Relaxed structures from a DFT study of the gas-phase abstraction MoF5 + H → MoF4 + HF

They can include metastable forms and fragments. Learned potentials proposed many of the starting structures.

The products' complex (5 F, 1 H and 1 Mo atoms, triplet), relaxed in ωB97X-D3(BJ):
7
pbc="F F F"
Mo 0.324 0.296 -0.392
F 0.804 -1.282 -1.221
F -1.179 1.17 -1.012
F -1.25 -1.074 0.686
F 1.638 1.423 -1.092
F 0.704 0.447 1.433
H -1.04 -0.981 1.598

The reactants' complex (5 F, 1 H and 1 Mo atoms, triplet), relaxed in ωB97X-D3(BJ):
7
pbc="F F F"
Mo 0.61 0.487 0.046
F 0.391 0.677 -1.742
F -0.483 1.605 0.955
F 1.924 1.811 0.015
F 1.76 -0.66 0.798
F -0.726 -0.815 0.062
H -3.476 -3.103 -0.134
